Relaxed structures from a DFT study of NH2 adsorbed on fluorinated anatase TiO2(101), with 5.2 terminal F and 5.2 bridging F per nm²

They can include metastable forms and reference structures, such as a clean host or a free molecule. Learned potentials proposed many of the starting structures, and made any amorphous part.

A slab (F24H2NO84Ti48, net moment 1 μB), relaxed in r2SCAN+rVV10 with the first 42 atoms held:
159
Lattice="11.3252 0 0 0 10.2475 0 0 0 32" pbc="T T F"
F 3.767 3.546 5.002
F 7.538 3.544 5.002
F 11.314 3.545 5
F 1.879 8.669 5.002
F 5.65 8.667 5.001
F 9.429 8.669 5.001
F 3.764 1.224 6.089
F 7.542 1.224 6.09
F 11.317 1.224 6.089
F 1.877 6.347 6.089
F 5.652 6.347 6.089
F 9.429 6.348 6.089
Ti 3.766 3.128 6.697
Ti 7.542 3.128 6.697
Ti 11.317 3.127 6.695
Ti 1.878 8.25 6.697
Ti 5.652 8.25 6.696
Ti 9.428 8.251 6.696
O 1.878 3.411 6.979
O 5.653 3.412 6.982
O 9.428 3.411 6.98
O 3.765 8.535 6.982
O 7.541 8.535 6.98
O 11.316 8.536 6.98
O 3.765 4.921 7.495
O 7.541 4.921 7.494
O 11.316 4.92 7.494
O 1.878 10.044 7.495
O 5.653 10.044 7.493
O 9.428 10.045 7.494
Ti 3.766 0.142 7.724
Ti 7.541 0.141 7.724
Ti 11.317 0.142 7.724
Ti 1.879 5.265 7.725
Ti 5.654 5.265 7.725
Ti 9.43 5.266 7.725
O 3.767 1.957 8.402
O 7.542 1.957 8.403
O 11.316 1.958 8.403
O 1.879 7.081 8.402
O 5.655 7.081 8.403
O 9.43 7.081 8.403
O 1.88 4.925 9.567
O 5.657 4.926 9.568
O 9.431 4.924 9.569
O 3.764 10.049 9.568
O 7.539 10.048 9.567
O 11.314 10.049 9.567
Ti 3.769 1.675 10.264
Ti 7.544 1.676 10.264
Ti 11.319 1.677 10.265
Ti 1.878 6.802 10.265
Ti 5.649 6.798 10.261
Ti 9.426 6.801 10.265
O 1.881 2.019 10.467
O 5.657 2.019 10.468
O 9.431 2.02 10.469
O 3.764 7.145 10.468
O 7.538 7.142 10.468
O 11.314 7.144 10.469
O 3.769 3.509 11.022
O 7.545 3.508 11.028
O 11.319 3.509 11.027
O 1.876 8.634 11.026
O 5.651 8.633 11.026
O 9.426 8.632 11.023
Ti 5.656 3.848 11.232
Ti 1.883 3.855 11.22
Ti 9.432 3.856 11.22
Ti 3.765 8.982 11.227
Ti 7.536 8.977 11.22
Ti 11.313 8.979 11.22
O 3.778 0.593 11.907
O 7.548 0.587 11.907
O 11.321 0.589 11.906
O 1.87 5.714 11.905
O 5.642 5.712 11.906
O 9.419 5.713 11.908
O 1.894 3.555 13.091
O 5.66 3.554 13.099
O 9.441 3.557 13.099
O 3.756 8.687 13.097
O 7.536 8.677 13.093
O 11.306 8.68 13.096
Ti 0.001 0.289 13.774
Ti 3.777 0.294 13.779
Ti 7.549 0.282 13.773
Ti 1.872 5.418 13.773
Ti 5.639 5.411 13.763
Ti 9.418 5.415 13.775
O 1.888 0.646 13.968
O 5.665 0.637 13.982
O 9.437 0.634 13.979
O 3.755 5.759 13.984
O 7.529 5.759 13.973
O 11.303 5.766 13.973
O 7.554 2.121 14.533
O 11.32 2.122 14.541
O 1.87 7.248 14.541
O 5.643 7.248 14.53
O 9.418 7.245 14.545
O 3.778 2.123 14.564
Ti 1.887 2.467 14.742
Ti 9.436 2.461 14.741
Ti 7.526 7.58 14.748
Ti 11.305 7.587 14.745
Ti 5.673 2.447 14.784
Ti 3.757 7.595 14.761
O 5.638 4.35 15.428
O 9.39 4.346 15.438
O 1.826 4.352 15.415
O 0.021 9.476 15.429
O 3.788 9.483 15.428
O 7.558 9.464 15.427
O 1.881 2.209 16.608
O 5.724 2.202 16.638
O 9.433 2.186 16.616
O 3.766 7.34 16.61
O 7.509 7.302 16.61
O 11.301 7.324 16.613
Ti 5.596 4.025 17.234
Ti 1.847 4.051 17.25
Ti 9.393 4.04 17.266
Ti 0.038 9.167 17.261
Ti 3.838 9.219 17.274
Ti 7.532 9.153 17.258
O 3.719 4.445 17.415
O 11.283 4.371 17.516
O 1.913 9.519 17.512
O 5.693 9.513 17.519
O 9.458 9.503 17.498
O 7.49 4.323 17.571
O 7.559 0.731 18.035
O 0.024 0.77 18.033
O 3.812 0.792 18.018
O 1.837 5.898 18.041
O 5.628 5.883 18.043
O 9.386 5.874 18.01
Ti 9.515 1.023 18.273
Ti 1.976 1.055 18.312
Ti 7.491 6.15 18.322
Ti 3.728 6.196 18.294
Ti 11.279 6.168 18.315
Ti 5.778 1.081 18.573
F 9.41 2.943 18.915
F 1.911 2.974 18.896
F 5.236 2.953 18.893
F 7.569 8.047 18.915
F 0.007 8.075 18.908
F 3.775 8.09 18.899
F 5.362 0.107 19.985
F 9.441 0.633 20.005
F 1.923 0.658 20.018
F 3.739 5.744 19.989
F 7.517 5.685 20.024
F 11.241 5.755 20.016
N 7.023 1.939 20.189
H 7.288 2.918 20.32
H 7.441 1.355 20.914

A slab (F24H2NO84Ti48, net moment 1 μB), relaxed in r2SCAN+rVV10 with the first 42 atoms held:
159
Lattice="11.3252 0 0 0 10.2475 0 0 0 32" pbc="T T F"
F 3.767 3.546 5.002
F 7.538 3.544 5.002
F 11.314 3.545 5
F 1.879 8.669 5.002
F 5.65 8.667 5.001
F 9.429 8.669 5.001
F 3.764 1.224 6.089
F 7.542 1.224 6.09
F 11.317 1.224 6.089
F 1.877 6.347 6.089
F 5.652 6.347 6.089
F 9.429 6.348 6.089
Ti 3.766 3.128 6.697
Ti 7.542 3.128 6.697
Ti 11.317 3.127 6.695
Ti 1.878 8.25 6.697
Ti 5.652 8.25 6.696
Ti 9.428 8.251 6.696
O 1.878 3.411 6.979
O 5.653 3.412 6.982
O 9.428 3.411 6.98
O 3.765 8.535 6.982
O 7.541 8.535 6.98
O 11.316 8.536 6.98
O 3.765 4.921 7.495
O 7.541 4.921 7.494
O 11.316 4.92 7.494
O 1.878 10.044 7.495
O 5.653 10.044 7.493
O 9.428 10.045 7.494
Ti 3.766 0.142 7.724
Ti 7.541 0.141 7.724
Ti 11.317 0.142 7.724
Ti 1.879 5.265 7.725
Ti 5.654 5.265 7.725
Ti 9.43 5.266 7.725
O 3.767 1.957 8.402
O 7.542 1.957 8.403
O 11.316 1.958 8.403
O 1.879 7.081 8.402
O 5.655 7.081 8.403
O 9.43 7.081 8.403
O 1.88 4.925 9.568
O 5.655 4.925 9.567
O 9.431 4.925 9.568
O 3.764 10.048 9.569
O 7.537 10.049 9.568
O 11.314 10.049 9.566
Ti 3.769 1.678 10.265
Ti 7.546 1.674 10.261
Ti 11.317 1.678 10.264
Ti 1.876 6.801 10.265
Ti 5.651 6.8 10.265
Ti 9.426 6.799 10.265
O 1.882 2.02 10.468
O 5.657 2.018 10.468
O 9.431 2.021 10.469
O 3.764 7.144 10.468
O 7.538 7.143 10.468
O 11.314 7.143 10.468
O 3.769 3.508 11.023
O 7.544 3.509 11.026
O 11.319 3.51 11.027
O 1.876 8.633 11.026
O 5.65 8.632 11.029
O 9.426 8.633 11.022
Ti 1.882 3.855 11.22
Ti 5.659 3.853 11.22
Ti 9.431 3.858 11.227
Ti 3.764 8.98 11.22
Ti 7.539 8.972 11.231
Ti 11.312 8.979 11.219
O 0 0.59 11.905
O 3.776 0.589 11.908
O 7.553 0.589 11.906
O 1.874 5.713 11.906
O 5.647 5.711 11.907
O 9.418 5.716 11.907
O 1.889 3.556 13.096
O 5.659 3.553 13.093
O 9.438 3.563 13.097
O 3.754 8.681 13.099
O 7.535 8.678 13.099
O 11.301 8.679 13.091
Ti 3.776 0.291 13.775
Ti 7.556 0.287 13.763
Ti 11.323 0.295 13.773
Ti 1.869 5.413 13.774
Ti 5.646 5.406 13.773
Ti 9.418 5.417 13.779
O 1.892 0.642 13.973
O 5.665 0.635 13.973
O 9.44 0.635 13.984
O 3.758 5.758 13.979
O 7.53 5.761 13.982
O 11.307 5.769 13.968
O 0 2.124 14.541
O 3.777 2.122 14.545
O 7.552 2.125 14.53
O 1.875 7.246 14.541
O 5.641 7.245 14.532
O 9.417 7.246 14.564
Ti 1.89 2.464 14.746
Ti 5.669 2.456 14.748
Ti 3.759 7.585 14.741
Ti 11.308 7.591 14.742
Ti 9.438 2.471 14.761
Ti 7.523 7.57 14.783
O 5.637 4.34 15.427
O 1.849 4.352 15.428
O 9.407 4.359 15.428
O 0.044 9.476 15.415
O 3.805 9.47 15.437
O 7.558 9.473 15.428
O 1.894 2.2 16.613
O 5.686 2.178 16.61
O 9.429 2.215 16.61
O 3.762 7.31 16.616
O 7.471 7.326 16.637
O 11.315 7.333 16.608
Ti 7.598 9.148 17.234
Ti 0.023 9.175 17.25
Ti 1.833 4.044 17.261
Ti 5.663 4.03 17.257
Ti 9.357 4.095 17.274
Ti 3.802 9.164 17.266
O 9.476 9.568 17.416
O 3.737 4.379 17.498
O 7.502 4.389 17.519
O 11.282 4.395 17.512
O 1.912 9.495 17.515
O 5.705 9.447 17.57
O 0.033 0.774 18.041
O 3.808 0.75 18.01
O 7.567 0.759 18.043
O 1.846 5.894 18.033
O 5.636 5.854 18.035
O 9.383 5.916 18.017
Ti 1.916 1.045 18.315
Ti 5.704 1.026 18.322
Ti 9.466 1.072 18.294
Ti 3.681 6.147 18.274
Ti 11.219 6.179 18.312
Ti 7.417 6.204 18.572
F 5.625 2.924 18.915
F 1.863 2.951 18.907
F 9.42 2.966 18.899
F 3.786 8.067 18.915
F 7.956 8.075 18.894
F 11.285 8.097 18.896
F 1.954 0.631 20.016
F 5.678 0.562 20.024
F 9.456 0.62 19.99
F 7.836 5.23 19.984
F 3.752 5.757 20.006
F 11.271 5.781 20.017
N 6.173 7.058 20.198
H 5.914 8.035 20.345
H 5.76 6.466 20.918

A slab (F24H2NO84Ti48, net moment 1 μB), relaxed in r2SCAN+rVV10 with the first 42 atoms held:
159
Lattice="11.3252 0 0 0 10.2475 0 0 0 32" pbc="T T F"
F 3.767 3.546 5.002
F 7.538 3.544 5.002
F 11.314 3.545 5
F 1.879 8.669 5.002
F 5.65 8.667 5.001
F 9.429 8.669 5.001
F 3.764 1.224 6.089
F 7.542 1.224 6.09
F 11.317 1.224 6.089
F 1.877 6.347 6.089
F 5.652 6.347 6.089
F 9.429 6.348 6.089
Ti 3.766 3.128 6.697
Ti 7.542 3.128 6.697
Ti 11.317 3.127 6.695
Ti 1.878 8.25 6.697
Ti 5.652 8.25 6.696
Ti 9.428 8.251 6.696
O 1.878 3.411 6.979
O 5.653 3.412 6.982
O 9.428 3.411 6.98
O 3.765 8.535 6.982
O 7.541 8.535 6.98
O 11.316 8.536 6.98
O 3.765 4.921 7.495
O 7.541 4.921 7.494
O 11.316 4.92 7.494
O 1.878 10.044 7.495
O 5.653 10.044 7.493
O 9.428 10.045 7.494
Ti 3.766 0.142 7.724
Ti 7.541 0.141 7.724
Ti 11.317 0.142 7.724
Ti 1.879 5.265 7.725
Ti 5.654 5.265 7.725
Ti 9.43 5.266 7.725
O 3.767 1.957 8.402
O 7.542 1.957 8.403
O 11.316 1.958 8.403
O 1.879 7.081 8.402
O 5.655 7.081 8.403
O 9.43 7.081 8.403
O 1.88 4.923 9.574
O 5.656 4.922 9.575
O 9.43 4.922 9.572
O 3.765 10.047 9.573
O 7.537 10.049 9.572
O 11.317 10.05 9.572
Ti 3.769 1.686 10.264
Ti 7.544 1.678 10.265
Ti 11.317 1.681 10.265
Ti 1.875 6.801 10.266
Ti 5.653 6.796 10.265
Ti 9.426 6.8 10.266
O 1.881 2.028 10.462
O 5.656 2.026 10.463
O 9.431 2.028 10.462
O 7.537 7.145 10.465
O 11.316 7.147 10.463
O 3.764 7.15 10.462
O 3.769 3.505 11.047
O 7.543 3.506 11.049
O 11.319 3.507 11.05
O 1.878 8.629 11.044
O 5.649 8.627 11.047
O 9.427 8.629 11.037
Ti 1.881 3.859 11.213
Ti 5.659 3.854 11.224
Ti 9.431 3.861 11.216
Ti 3.765 8.982 11.199
Ti 7.538 8.98 11.211
Ti 11.313 8.982 11.206
O 3.771 0.595 11.908
O 7.546 0.593 11.912
O 11.319 0.594 11.911
O 1.879 5.714 11.916
O 5.635 5.709 11.916
O 9.424 5.716 11.909
O 5.661 3.547 13.124
O 1.892 3.553 13.115
O 9.433 3.558 13.114
O 3.757 8.688 13.117
O 7.54 8.679 13.099
O 11.313 8.68 13.103
Ti 3.78 0.317 13.761
Ti 7.545 0.289 13.77
Ti 11.321 0.298 13.77
Ti 1.867 5.411 13.777
Ti 5.647 5.398 13.773
Ti 9.415 5.413 13.774
O 1.888 0.648 13.977
O 9.43 0.649 13.981
O 5.662 0.665 13.964
O 3.756 5.772 13.989
O 7.527 5.761 13.957
O 11.309 5.772 13.964
O 0.005 2.12 14.574
O 3.776 2.126 14.578
O 7.545 2.116 14.604
O 1.876 7.246 14.577
O 5.638 7.239 14.562
O 9.418 7.244 14.563
Ti 1.888 2.471 14.734
Ti 9.435 2.473 14.744
Ti 3.763 7.599 14.696
Ti 7.526 7.582 14.726
Ti 11.305 7.59 14.712
Ti 5.67 2.466 14.779
O 1.84 4.347 15.445
O 9.398 4.374 15.448
O 7.492 9.45 15.42
O 3.821 9.518 15.45
O 11.321 9.475 15.428
O 5.641 4.351 15.456
O 9.479 2.229 16.619
O 7.506 7.301 16.618
O 11.303 7.322 16.623
O 1.946 2.195 16.658
O 5.636 2.209 16.698
O 3.764 7.369 16.656
Ti 3.787 9.129 17.224
Ti 7.523 9.126 17.236
Ti 11.296 9.117 17.231
Ti 9.408 4.042 17.263
Ti 1.857 4.076 17.27
Ti 5.62 4.062 17.276
O 3.732 4.434 17.496
O 11.293 4.387 17.532
O 9.426 9.443 17.503
O 1.912 9.61 17.476
O 7.51 4.365 17.56
O 5.632 9.582 17.648
O 7.597 0.78 17.757
O 11.251 0.776 17.994
O 1.855 5.906 18.056
O 5.624 5.907 18.076
O 9.406 5.901 18.058
Ti 9.378 1.042 18.3
Ti 1.684 1.108 18.28
Ti 7.52 6.168 18.346
Ti 11.283 6.175 18.348
O 3.76 0.804 18.427
Ti 5.872 1.156 18.449
Ti 3.74 6.18 18.354
F 9.381 2.914 18.926
F 1.834 2.993 18.935
F 0.064 8.083 18.922
F 7.513 8.078 18.924
F 5.431 3.02 18.965
F 3.718 8.113 18.971
N 4.314 0.536 19.705
F 9.407 0.541 19.973
F 1.717 0.695 20.017
F 6.773 1.229 19.994
F 7.519 5.766 20.05
F 11.289 5.758 20.047
H 4.113 9.819 19.978
F 3.733 5.759 20.055
H 3.917 1.193 20.375

A slab (F24H2NO84Ti48, net moment 1 μB), relaxed in r2SCAN+rVV10 with the first 42 atoms held:
159
Lattice="11.3252 0 0 0 10.2475 0 0 0 32" pbc="T T F"
F 3.767 3.546 5.002
F 7.538 3.544 5.002
F 11.314 3.545 5
F 1.879 8.669 5.002
F 5.65 8.667 5.001
F 9.429 8.669 5.001
F 3.764 1.224 6.089
F 7.542 1.224 6.09
F 11.317 1.224 6.089
F 1.877 6.347 6.089
F 5.652 6.347 6.089
F 9.429 6.348 6.089
Ti 3.766 3.128 6.697
Ti 7.542 3.128 6.697
Ti 11.317 3.127 6.695
Ti 1.878 8.25 6.697
Ti 5.652 8.25 6.696
Ti 9.428 8.251 6.696
O 1.878 3.411 6.979
O 5.653 3.412 6.982
O 9.428 3.411 6.98
O 3.765 8.535 6.982
O 7.541 8.535 6.98
O 11.316 8.536 6.98
O 3.765 4.921 7.495
O 7.541 4.921 7.494
O 11.316 4.92 7.494
O 1.878 10.044 7.495
O 5.653 10.044 7.493
O 9.428 10.045 7.494
Ti 3.766 0.142 7.724
Ti 7.541 0.141 7.724
Ti 11.317 0.142 7.724
Ti 1.879 5.265 7.725
Ti 5.654 5.265 7.725
Ti 9.43 5.266 7.725
O 3.767 1.957 8.402
O 7.542 1.957 8.403
O 11.316 1.958 8.403
O 1.879 7.081 8.402
O 5.655 7.081 8.403
O 9.43 7.081 8.403
O 1.878 4.923 9.574
O 5.653 4.924 9.572
O 9.43 4.923 9.573
O 3.766 10.047 9.572
O 7.541 10.046 9.571
O 11.317 10.047 9.573
Ti 3.764 1.677 10.266
Ti 7.544 1.679 10.265
Ti 11.317 1.675 10.266
Ti 1.877 6.797 10.266
Ti 5.653 6.811 10.269
Ti 9.433 6.798 10.267
O 1.879 2.024 10.463
O 5.654 2.026 10.463
O 9.429 2.024 10.463
O 3.765 7.148 10.462
O 7.543 7.147 10.463
O 11.317 7.146 10.465
O 3.766 3.505 11.044
O 7.542 3.506 11.043
O 11.317 3.504 11.044
O 1.878 8.628 11.044
O 5.654 8.63 11.04
O 9.431 8.629 11.042
Ti 1.877 3.857 11.219
Ti 5.653 3.864 11.189
Ti 9.431 3.857 11.215
Ti 3.762 8.982 11.211
Ti 7.545 8.979 11.208
Ti 11.317 8.984 11.218
O 3.761 0.588 11.91
O 7.546 0.588 11.908
O 11.318 0.589 11.914
O 1.88 5.711 11.917
O 5.653 5.719 11.912
O 9.432 5.712 11.915
O 1.874 3.55 13.114
O 9.434 3.55 13.112
O 5.654 3.561 13.096
O 3.767 8.674 13.11
O 7.542 8.673 13.104
O 11.316 8.677 13.113
Ti 3.759 0.282 13.773
Ti 7.548 0.286 13.766
Ti 11.318 0.281 13.779
Ti 1.876 5.399 13.778
Ti 5.653 5.431 13.776
Ti 9.436 5.403 13.777
O 1.877 0.639 13.975
O 5.654 0.642 13.958
O 9.431 0.641 13.972
O 3.765 5.765 13.979
O 7.544 5.766 13.973
O 11.318 5.759 13.983
O 3.766 2.118 14.553
O 7.541 2.117 14.556
O 11.317 2.112 14.585
O 1.878 7.24 14.563
O 5.654 7.241 14.573
O 9.433 7.24 14.564
Ti 5.653 2.475 14.653
Ti 9.431 2.462 14.738
Ti 3.756 7.589 14.734
Ti 7.551 7.585 14.725
Ti 11.319 7.588 14.744
Ti 1.878 2.458 14.75
O 5.658 4.346 15.439
O 9.426 4.342 15.448
O 3.755 9.476 15.446
O 7.551 9.474 15.432
O 1.883 4.339 15.454
O 11.321 9.472 15.451
O 1.899 2.175 16.649
O 5.641 2.174 16.585
O 9.416 2.182 16.642
O 3.744 7.314 16.636
O 7.562 7.316 16.633
O 11.323 7.314 16.636
Ti 7.565 9.142 17.241
Ti 1.877 4.006 17.271
Ti 9.436 4.022 17.268
Ti 5.653 4.066 17.259
Ti 3.745 9.127 17.26
Ti 11.322 9.137 17.269
O 3.768 4.351 17.536
O 7.542 4.36 17.535
O 11.319 4.362 17.524
O 1.882 9.501 17.528
O 5.65 9.504 17.458
O 9.434 9.493 17.516
O 5.654 5.87 18.012
O 7.53 0.734 18.061
O 11.313 0.741 18.109
Ti 5.649 1.074 18.079
O 1.883 5.869 18.07
O 9.429 5.876 18.055
O 3.786 0.722 18.154
Ti 9.446 1.048 18.316
Ti 3.753 6.152 18.329
Ti 7.553 6.161 18.31
Ti 11.32 6.155 18.338
Ti 1.88 1.039 18.371
F 5.667 2.876 18.911
F 9.438 2.94 18.938
F 3.826 8.059 18.94
F 7.472 8.091 18.936
F 11.318 8.053 18.937
F 1.872 2.931 18.951
F 9.287 0.643 20.037
F 3.805 5.742 20.033
F 11.308 5.729 20.037
F 7.515 5.779 20.024
F 1.87 0.607 20.069
N 5.965 0.479 20.204
H 6.172 9.73 20.32
H 6.727 0.999 20.648
F 4.856 0.704 21.031

A slab (F24H2NO84Ti48, net moment 1 μB), relaxed in r2SCAN+rVV10 with the first 42 atoms held:
159
Lattice="11.3252 0 0 0 10.2475 0 0 0 32" pbc="T T F"
F 3.767 3.546 5.002
F 7.538 3.544 5.002
F 11.314 3.545 5
F 1.879 8.669 5.002
F 5.65 8.667 5.001
F 9.429 8.669 5.001
F 3.764 1.224 6.089
F 7.542 1.224 6.09
F 11.317 1.224 6.089
F 1.877 6.347 6.089
F 5.652 6.347 6.089
F 9.429 6.348 6.089
Ti 3.766 3.128 6.697
Ti 7.542 3.128 6.697
Ti 11.317 3.127 6.695
Ti 1.878 8.25 6.697
Ti 5.652 8.25 6.696
Ti 9.428 8.251 6.696
O 1.878 3.411 6.979
O 5.653 3.412 6.982
O 9.428 3.411 6.98
O 3.765 8.535 6.982
O 7.541 8.535 6.98
O 11.316 8.536 6.98
O 3.765 4.921 7.495
O 7.541 4.921 7.494
O 11.316 4.92 7.494
O 1.878 10.044 7.495
O 5.653 10.044 7.493
O 9.428 10.045 7.494
Ti 3.766 0.142 7.724
Ti 7.541 0.141 7.724
Ti 11.317 0.142 7.724
Ti 1.879 5.265 7.725
Ti 5.654 5.265 7.725
Ti 9.43 5.266 7.725
O 3.767 1.957 8.402
O 7.542 1.957 8.403
O 11.316 1.958 8.403
O 1.879 7.081 8.402
O 5.655 7.081 8.403
O 9.43 7.081 8.403
O 1.878 4.924 9.568
O 5.653 4.925 9.568
O 9.429 4.925 9.568
O 3.766 10.049 9.568
O 7.54 10.049 9.566
O 11.317 10.049 9.568
Ti 3.766 1.676 10.264
Ti 7.541 1.678 10.264
Ti 11.316 1.676 10.264
Ti 1.879 6.799 10.265
Ti 5.653 6.8 10.265
Ti 9.429 6.8 10.265
O 1.879 2.019 10.467
O 5.653 2.02 10.468
O 9.429 2.02 10.469
O 3.766 7.143 10.468
O 7.542 7.142 10.468
O 11.317 7.143 10.469
O 3.766 3.509 11.025
O 7.541 3.509 11.025
O 11.316 3.509 11.026
O 1.879 8.632 11.027
O 5.653 8.633 11.023
O 9.429 8.633 11.023
Ti 1.879 3.853 11.222
Ti 5.653 3.855 11.223
Ti 9.429 3.855 11.223
Ti 3.766 8.978 11.224
Ti 7.541 8.978 11.218
Ti 11.317 8.978 11.224
O 3.765 0.589 11.907
O 7.541 0.589 11.904
O 11.317 0.589 11.907
O 1.879 5.71 11.907
O 5.652 5.714 11.907
O 9.431 5.714 11.907
O 1.879 3.553 13.096
O 5.653 3.557 13.095
O 9.429 3.557 13.095
O 3.769 8.68 13.097
O 7.542 8.678 13.09
O 11.314 8.68 13.097
Ti 3.767 0.286 13.773
Ti 7.541 0.291 13.772
Ti 11.315 0.286 13.773
Ti 1.879 5.407 13.774
Ti 5.653 5.413 13.775
Ti 9.43 5.413 13.775
O 1.878 0.635 13.977
O 5.652 0.637 13.976
O 9.43 0.637 13.976
O 3.765 5.756 13.98
O 7.542 5.764 13.972
O 11.318 5.756 13.98
O 3.765 2.122 14.54
O 7.541 2.122 14.54
O 11.317 2.122 14.54
O 1.879 7.247 14.52
O 5.65 7.245 14.548
O 9.433 7.245 14.548
Ti 5.652 2.462 14.75
Ti 9.43 2.462 14.75
Ti 7.542 7.588 14.74
Ti 1.878 2.457 14.75
Ti 3.761 7.58 14.755
Ti 11.322 7.58 14.756
O 1.879 4.344 15.435
O 5.655 4.35 15.428
O 9.428 4.351 15.428
O 3.759 9.469 15.434
O 7.541 9.473 15.416
O 11.323 9.469 15.433
O 1.878 2.183 16.615
O 5.648 2.199 16.609
O 9.435 2.199 16.609
O 0.033 7.311 16.615
O 3.725 7.311 16.615
O 7.542 7.327 16.605
Ti 1.879 4.028 17.265
Ti 5.648 4.054 17.263
Ti 9.436 4.055 17.263
Ti 3.771 9.15 17.26
Ti 7.541 9.171 17.25
Ti 11.31 9.15 17.259
O 3.762 4.379 17.518
O 7.542 4.376 17.513
O 11.321 4.379 17.518
O 5.66 9.523 17.469
O 9.422 9.524 17.468
O 1.878 9.45 17.566
O 0 0.75 18.029
O 3.757 0.75 18.029
O 7.541 0.769 18.04
O 5.651 5.89 18.011
O 9.433 5.89 18.011
O 1.879 5.861 18.066
Ti 1.878 1.024 18.329
Ti 5.653 1.048 18.309
Ti 9.429 1.048 18.309
Ti 7.543 6.17 18.306
Ti 0.005 6.166 18.371
Ti 3.756 6.165 18.368
F 1.879 2.927 18.916
F 5.65 2.951 18.904
F 9.434 2.951 18.904
F 3.962 8.06 18.902
F 7.542 8.084 18.894
F 11.114 8.059 18.901
F 1.878 0.597 20.035
F 5.635 0.616 20.006
F 9.446 0.616 20.005
F 11.214 5.644 20.036
F 3.866 5.65 20.036
F 7.542 5.768 20.008
N 1.874 7.58 20.59
H 1.881 8.553 20.914
H 1.885 7.016 21.446
